Relaxed surfaces of Mo4N3 (I4/mmm)

Miller indices refer to the conventional cell with roughly a = 4.2 Å, c = 8.4 Å. A slab's termination, or an adsorbate's site, needn't be the most stable one. Unless it was free, the lattice is the bulk crystal's, which may come from another functional.

A (112) slab (40 Mo and 30 N atoms), relaxed in r2SCAN with the first 22 atoms held:
70
Lattice="6.0404 0 0 0 10.385 0 0 0 27.0413" pbc="T T F"
Mo 0 5.03 12.203
Mo 0 10.222 12.203
Mo 1.51 2.557 12.292
Mo 4.53 2.557 12.292
Mo 1.51 7.75 12.292
Mo 4.53 7.75 12.292
Mo 3.02 0.085 12.381
Mo 3.02 5.278 12.381
N 0 1.679 13.521
N 1.51 4.275 13.521
N 4.53 4.275 13.521
N 0 6.872 13.521
N 1.51 9.468 13.521
N 4.53 9.468 13.521
Mo 1.51 0.801 14.749
Mo 4.53 0.801 14.749
Mo 3.02 3.273 14.66
Mo 1.51 5.993 14.749
Mo 4.53 5.993 14.749
Mo 3.02 8.465 14.66
Mo 0 3.521 14.838
Mo 0 8.714 14.838
Mo 0 3.505 7.84
Mo 0 8.698 7.84
N 1.552 2.559 8.47
N 4.488 2.559 8.47
N 1.552 7.752 8.47
N 4.488 7.752 8.47
N 0 0.023 8.747
N 0 5.216 8.747
Mo 3.02 2.058 9.609
Mo 3.02 7.25 9.609
Mo 0 1.865 9.848
Mo 0 7.057 9.848
Mo 1.443 4.278 9.95
Mo 4.598 4.278 9.95
Mo 1.442 9.47 9.95
Mo 4.598 9.47 9.95
N 1.58 0.883 10.991
N 4.461 0.883 10.991
N 1.58 6.075 10.991
N 4.461 6.075 10.991
N 3.02 3.446 11.162
N 3.02 8.639 11.162
N 1.546 2.539 15.958
N 4.494 2.539 15.958
N 3.02 5.113 16.023
N 1.546 7.731 15.958
N 4.494 7.731 15.958
N 3.02 10.306 16.023
Mo 0 1.822 17.176
Mo 1.462 4.22 17.235
Mo 4.579 4.22 17.235
Mo 0 7.014 17.176
Mo 1.462 9.413 17.235
Mo 4.579 9.413 17.235
Mo 3.02 1.807 17.347
Mo 3.02 7 17.347
N 1.579 0.812 18.417
N 4.462 0.812 18.417
N 1.579 6.005 18.418
N 4.462 6.005 18.418
Mo 0 5.041 19.24
Mo 0 10.233 19.239
Mo 1.459 2.51 19.425
Mo 4.581 2.51 19.425
Mo 1.459 7.702 19.425
Mo 4.581 7.702 19.425
N 0 3.515 20.38
N 0 8.708 20.38
